Relaxed structures from a DFT study of a free-standing (101) film of 8 cation layers cut from polar orthorhombic (Pca21) HfO2; polar axis c, with 2 × (F⁻ added on the positive face and O replaced by F on the negative face) per 36 Å² cell

They can include metastable forms, forms that only their symmetry keeps from distorting, and reference structures, such as a clean host or a free molecule. Many lattices were held, and may come from another functional. Learned potentials proposed many of the starting structures, and made any amorphous part.

A film (4 F, 16 Hf and 30 O atoms), relaxed in r2SCAN+rVV10:
50
Lattice="5.0147 0 0 0 7.2581 0 0 0 30.6" pbc="T T F"
F 0.926 3.894 6.996
F 4.709 1.234 8.847
O 2.274 5.765 8.814
O 2.285 2.12 8.925
Hf 1.372 3.931 8.858
Hf 1.458 0.273 9.27
O 4.577 4.033 9.654
Hf 3.681 2.272 10.629
O 2.841 0.308 10.721
O 0.397 6.639 10.674
O 2.334 3.897 10.794
Hf 3.667 5.578 10.898
O 0.526 2.009 11.351
O 4.569 4.566 12.369
Hf 1.338 0.404 12.5
O 2.836 2.024 12.537
O 2.292 5.71 12.513
Hf 1.391 3.727 12.736
O 4.521 0.014 13.147
O 0.593 2.35 14.012
Hf 3.744 5.682 14.229
O 2.244 0.083 14.373
O 2.815 3.708 14.354
Hf 3.743 1.732 14.493
O 0.596 5.056 14.695
O 4.527 0.217 15.686
Hf 1.394 3.712 16.022
O 2.303 1.745 16.211
O 2.851 5.379 16.169
Hf 1.382 7.046 16.249
O 4.557 2.946 16.392
O 0.553 5.42 17.317
Hf 3.688 1.804 17.824
O 2.282 3.484 18.035
Hf 3.746 5.12 18.038
O 2.827 7.065 18.018
O 0.501 0.875 18.065
O 4.587 3.419 19.065
Hf 1.38 7.192 19.526
O 2.826 1.564 19.88
O 2.25 5.262 19.915
O 4.705 6.044 19.852
Hf 1.396 3.218 19.967
O 0.586 1.34 20.81
Hf 3.723 5.17 21.315
O 0.081 3.773 21.628
Hf 3.952 1.991 21.72
O 2.607 3.495 21.675
F 3.32 7.013 22.09
F 4.092 1.735 23.604

A film (4 F, 16 Hf and 30 O atoms), relaxed in r2SCAN+rVV10:
50
Lattice="5.0147 0 0 0 7.2581 0 0 0 29.7" pbc="T T F"
F 0.726 6.046 6.996
O 4.178 1.183 7.908
O 1.804 2.458 7.981
F 2.811 5.688 8.145
Hf 0.907 0.576 8.317
Hf 1.153 4.38 8.283
O 4.39 3.925 8.886
Hf 3.46 2.192 9.542
O 0.454 6.184 9.513
O 2.588 0.276 9.855
O 2.13 3.974 10.008
Hf 3.622 5.636 10.129
O 0.332 1.585 10.151
Hf 1.316 0.409 11.578
O 2.739 2.051 11.646
O 4.468 4.44 11.563
O 2.206 5.704 11.773
Hf 1.334 3.781 11.953
O 4.448 7.033 12.003
O 0.489 2.133 12.871
Hf 3.736 5.677 13.339
O 2.252 0.123 13.528
Hf 3.669 1.748 13.549
O 2.758 3.673 13.585
O 0.559 4.916 13.8
O 4.576 0.178 14.663
Hf 1.417 3.781 15.237
O 2.843 5.456 15.33
O 2.306 1.785 15.398
Hf 1.389 7.127 15.392
O 4.617 2.9 15.494
O 0.543 5.464 16.423
Hf 3.71 1.877 16.966
O 0.474 0.889 17.247
O 2.335 3.58 17.188
Hf 3.755 5.243 17.185
O 2.823 7.14 17.207
O 4.632 3.543 18.233
Hf 1.411 0.037 18.764
O 2.739 1.704 18.93
O 2.25 5.318 19.009
O 4.713 6.175 19.02
Hf 1.428 3.349 19.078
O 0.499 1.563 20.004
Hf 3.638 5.352 20.452
O 2.816 3.5 20.779
F 0.37 4.323 20.827
Hf 3.737 1.69 20.861
O 2.89 7.107 20.978
F 4.244 1.814 22.704

A film (4 F, 16 Hf and 30 O atoms), relaxed in r2SCAN+rVV10:
50
Lattice="5.0147 0 0 0 7.2581 0 0 0 29.7" pbc="T T F"
F 0.568 5.934 6.999
O 2.08 2.218 7.863
F 4.618 1.228 8.022
Hf 1.417 4.099 8.128
O 2.655 5.749 8.129
Hf 1.431 0.201 8.216
O 4.604 3.987 8.795
O 0.443 6.638 9.713
O 2.772 0.392 9.767
Hf 3.697 2.273 9.752
O 2.296 3.89 9.906
Hf 3.678 5.661 9.987
O 0.472 2.048 10.554
O 4.543 4.551 11.457
Hf 1.349 0.398 11.558
O 2.277 5.72 11.583
O 2.808 2.032 11.651
Hf 1.343 3.732 11.876
O 4.505 7.25 12.163
O 0.57 2.39 13.197
Hf 3.73 5.692 13.307
O 2.223 0.089 13.447
O 2.804 3.718 13.461
Hf 3.709 1.745 13.593
O 0.585 5.057 13.77
O 4.51 0.189 14.719
Hf 1.355 3.705 15.113
O 2.287 1.738 15.307
O 2.817 5.385 15.257
Hf 1.358 7.041 15.326
O 4.515 2.964 15.522
O 0.516 5.425 16.399
Hf 3.645 1.811 16.941
O 0.457 0.87 17.137
O 2.234 3.485 17.133
Hf 3.711 5.119 17.12
O 2.793 7.066 17.109
O 4.538 3.428 18.18
Hf 1.336 7.194 18.607
O 4.665 6.048 18.936
O 2.781 1.565 18.977
O 2.206 5.268 19.01
Hf 1.356 3.226 19.067
O 0.538 1.343 19.89
Hf 3.687 5.173 20.401
O 0.045 3.778 20.733
Hf 3.917 1.994 20.819
O 2.571 3.497 20.77
F 3.288 7.015 21.181
F 4.083 1.731 22.701

A film (4 F, 16 Hf and 30 O atoms), relaxed in r2SCAN+rVV10:
50
Lattice="5.0147 0 0 0 7.2581 0 0 0 30.6" pbc="T T F"
F 0.844 3.921 6.991
F 4.442 1.077 8.786
O 2.066 2.067 8.944
Hf 1.177 3.893 8.875
O 2.078 5.736 8.929
Hf 1.189 0.259 9.383
O 4.347 3.936 9.593
Hf 3.484 2.204 10.603
O 2.666 0.244 10.764
O 2.103 3.825 10.821
Hf 3.432 5.505 10.83
O 0.192 6.481 10.755
O 0.36 1.753 11.169
O 4.38 4.41 12.297
O 2.684 1.965 12.524
O 2.171 5.672 12.545
Hf 1.192 0.37 12.555
Hf 1.221 3.696 12.78
O 4.43 7.174 13.332
O 0.45 2.162 13.838
Hf 3.628 5.506 14.166
O 2.722 3.614 14.373
O 2.174 0.051 14.461
Hf 3.615 1.644 14.456
O 0.488 4.834 14.579
O 4.604 0.67 16.022
Hf 1.477 3.86 16.145
O 2.918 5.454 16.14
O 2.37 1.891 16.227
Hf 1.464 7.256 16.435
O 4.642 3.343 16.763
O 0.662 5.589 17.269
Hf 3.871 1.809 17.821
Hf 3.9 5.134 18.045
O 2.409 3.539 18.077
O 2.921 7.091 18.056
O 0.713 1.095 18.303
O 4.733 3.752 19.431
Hf 1.661 0 19.77
O 2.99 1.679 19.779
O 2.427 5.26 19.836
O 4.901 6.281 19.846
Hf 1.609 3.301 19.997
O 0.746 1.568 21.007
Hf 3.904 5.246 21.217
Hf 3.916 1.611 21.726
O 3.027 3.437 21.657
O 3.015 7.026 21.672
F 0.651 4.428 21.814
F 4.252 1.583 23.609
